Relaxed structures from a DFT study of Br in place of one Ta atom 4.0 Å below the Al-terminated Al3Ta(110) surface

They can include metastable forms, forms that only their symmetry keeps from distorting, and reference structures, such as a clean host or a free molecule. Many lattices were held, and may come from another functional. Learned potentials proposed many of the starting structures, and made any amorphous part.

A slab (42 Al, 1 Br and 11 Ta atoms), relaxed in rev-vdW-DF2 with the first 18 atoms held:
54
Lattice="8.5481 0 0 -4.2741 8.1571 0 0 0 24.4" pbc="T T F"
Al 2.137 1.359 5.5
Al 6.411 1.359 5.5
Al -2.137 4.079 5.5
Al 2.137 4.079 5.5
Al -2.137 6.798 5.5
Al 2.137 6.798 5.5
Ta 0 0 6.859
Al 4.274 0 6.859
Al 0 2.719 6.859
Ta 4.274 2.719 6.859
Ta 0 5.438 6.859
Al 4.274 5.438 6.859
Al 2.137 1.359 8.219
Al 6.411 1.359 8.219
Al -2.137 4.079 8.219
Al 2.137 4.079 8.219
Al -2.137 6.798 8.219
Al 2.137 6.798 8.219
Ta 4.275 0.006 9.595
Ta 0.001 2.713 9.594
Al 4.273 2.726 9.582
Al -0.003 5.438 9.6
Ta 4.272 5.438 9.625
Al 4.272 8.15 9.582
Al 2.138 1.356 10.939
Al 6.412 1.363 10.939
Al 6.4 4.084 10.945
Al -2.148 6.793 10.945
Al 2.147 4.085 10.951
Al 2.148 6.791 10.952
Al 4.282 0.009 12.294
Al 0.008 2.711 12.294
Ta 4.27 2.735 12.28
Ta -0.013 5.438 12.341
Ta 4.27 8.141 12.281
Al 4.26 5.438 12.5
Al 2.135 1.35 13.624
Al 6.409 1.369 13.624
Al 6.399 4.061 13.649
Al -2.15 6.816 13.65
Al 2.137 4.05 13.672
Al 2.137 6.826 13.673
Ta 4.279 0.003 14.971
Ta 0.005 2.717 14.971
Al 4.287 2.837 15.197
Al -0.035 5.439 15.178
Al 4.286 8.041 15.198
Al 6.424 1.272 16.236
Al 2.151 1.449 16.236
Al -2.037 3.906 16.354
Al 2.055 4.123 16.409
Al 2.054 6.755 16.41
Al -2.038 6.972 16.355
Br -2.379 5.438 18.311

A slab (42 Al, 1 Br and 11 Ta atoms), relaxed in rev-vdW-DF2 with the first 18 atoms held:
54
Lattice="8.5481 0 0 -4.2741 8.1571 0 0 0 24.4" pbc="T T F"
Al 2.137 1.359 5.5
Al 6.411 1.359 5.5
Al -2.137 4.079 5.5
Al 2.137 4.079 5.5
Al -2.137 6.798 5.5
Al 2.137 6.798 5.5
Ta 0 0 6.859
Al 4.274 0 6.859
Al 0 2.719 6.859
Ta 4.274 2.719 6.859
Ta 0 5.438 6.859
Al 4.274 5.438 6.859
Al 2.137 1.359 8.219
Al 6.411 1.359 8.219
Al -2.137 4.079 8.219
Al 2.137 4.079 8.219
Al -2.137 6.798 8.219
Al 2.137 6.798 8.219
Ta 4.274 0.007 9.599
Ta 0 2.716 9.598
Al 4.274 2.726 9.588
Al 0 5.443 9.605
Ta 4.274 5.437 9.627
Al 4.274 8.15 9.562
Al 2.143 1.355 10.935
Al 6.405 1.355 10.935
Al -2.14 6.791 10.95
Al 2.141 6.79 10.95
Al 2.148 4.087 10.952
Al 6.4 4.087 10.953
Ta 4.274 8.145 12.225
Al 4.274 0 12.325
Al 0 2.716 12.291
Ta 4.274 2.733 12.3
Ta 0 5.436 12.356
Al 4.274 5.443 12.488
Al 2.145 1.344 13.619
Al 6.403 1.344 13.619
Al 2.141 4.04 13.668
Al 6.409 4.04 13.668
Al -2.152 6.817 13.673
Al 2.151 6.818 13.673
Ta 0.001 2.686 14.956
Al 4.274 8.043 14.997
Ta 0 8.111 15.033
Al 4.276 2.758 15.248
Al 0.001 5.394 15.317
Al 2.132 1.277 16.237
Al 6.418 1.276 16.237
Al -2.038 3.967 16.389
Al 2.042 3.97 16.387
Al -2.314 6.647 16.436
Al 2.313 6.649 16.437
Br 4.278 6.758 18.287

A slab (42 Al, 1 Br and 11 Ta atoms), relaxed in rev-vdW-DF2 with the first 18 atoms held:
54
Lattice="8.5481 0 0 -4.2741 8.1571 0 0 0 24.4" pbc="T T F"
Al 2.137 1.359 5.5
Al 6.411 1.359 5.5
Al -2.137 4.079 5.5
Al 2.137 4.079 5.5
Al -2.137 6.798 5.5
Al 2.137 6.798 5.5
Ta 0 0 6.859
Al 4.274 0 6.859
Al 0 2.719 6.859
Ta 4.274 2.719 6.859
Ta 0 5.438 6.859
Al 4.274 5.438 6.859
Al 2.137 1.359 8.219
Al 6.411 1.359 8.219
Al -2.137 4.079 8.219
Al 2.137 4.079 8.219
Al -2.137 6.798 8.219
Al 2.137 6.798 8.219
Ta 4.254 0 9.646
Al 8.532 0 9.621
Ta -0.003 2.714 9.631
Al 4.329 2.728 9.593
Al 0.055 5.429 9.593
Ta 4.271 5.443 9.631
Al 2.201 1.463 10.86
Al -2.073 6.694 10.86
Al 6.426 1.356 10.968
Al 2.123 4.094 10.975
Al 6.397 4.062 10.975
Al 2.152 6.801 10.968
Ta 4.245 2.692 12.345
Ta -0.029 5.465 12.345
Al 4.32 0 12.366
Al -0.051 2.72 12.373
Al 4.223 5.437 12.373
Br 0.822 0 12.541
Al 6.42 1.356 13.724
Al 6.36 4.035 13.687
Al 2.085 4.123 13.687
Al 2.146 6.801 13.723
Al 2.276 1.528 13.89
Al -1.998 6.63 13.89
Ta 4.277 0 15.073
Ta -0.029 2.738 15.118
Ta 4.245 5.418 15.118
Al 4.306 2.724 15.353
Al 0.032 5.432 15.353
Al 8.501 0 15.532
Al -2.132 4.099 16.339
Al 2.142 4.058 16.339
Al 6.378 1.365 16.384
Al 2.104 6.791 16.384
Al 2.105 1.33 16.46
Al -2.17 6.826 16.46

A slab (42 Al, 1 Br and 11 Ta atoms), relaxed in rev-vdW-DF2 with the first 18 atoms held:
54
Lattice="8.5481 0 0 -4.2741 8.1571 0 0 0 24.4" pbc="T T F"
Al 2.137 1.359 5.5
Al 6.411 1.359 5.5
Al -2.137 4.079 5.5
Al 2.137 4.079 5.5
Al -2.137 6.798 5.5
Al 2.137 6.798 5.5
Ta 0 0 6.859
Al 4.274 0 6.859
Al 0 2.719 6.859
Ta 4.274 2.719 6.859
Ta 0 5.438 6.859
Al 4.274 5.438 6.859
Al 2.137 1.359 8.219
Al 6.411 1.359 8.219
Al -2.137 4.079 8.219
Al 2.137 4.079 8.219
Al -2.137 6.798 8.219
Al 2.137 6.798 8.219
Ta 4.274 0 9.605
Ta 0 2.706 9.616
Al 4.274 2.72 9.58
Al 0 5.438 9.58
Ta 4.274 5.452 9.616
Al 0.001 0 9.714
Al 2.134 1.365 10.933
Al 6.415 1.365 10.933
Al -2.138 4.079 10.943
Al 2.137 4.078 10.943
Al -2.14 6.792 10.933
Al 2.14 6.792 10.933
Al 4.274 0.001 12.284
Al 0 2.691 12.328
Ta 4.273 2.715 12.288
Ta -0.001 5.443 12.288
Al 4.273 5.467 12.327
Br 0 0 13.741
Al 2.283 1.455 13.697
Al 6.264 1.455 13.697
Al -2.138 4.08 13.657
Al 2.136 4.079 13.657
Al -1.991 6.704 13.696
Al 1.989 6.704 13.696
Ta 4.273 0.001 14.983
Ta -0.001 2.606 15.068
Ta 4.273 5.554 15.068
Al 4.273 2.812 15.206
Al -0.001 5.347 15.208
Al -0.001 0.002 16.439
Al 2.255 1.385 16.37
Al 6.292 1.385 16.37
Al 2.137 4.08 16.354
Al 6.409 4.08 16.355
Al -2.02 6.776 16.369
Al 2.018 6.776 16.369
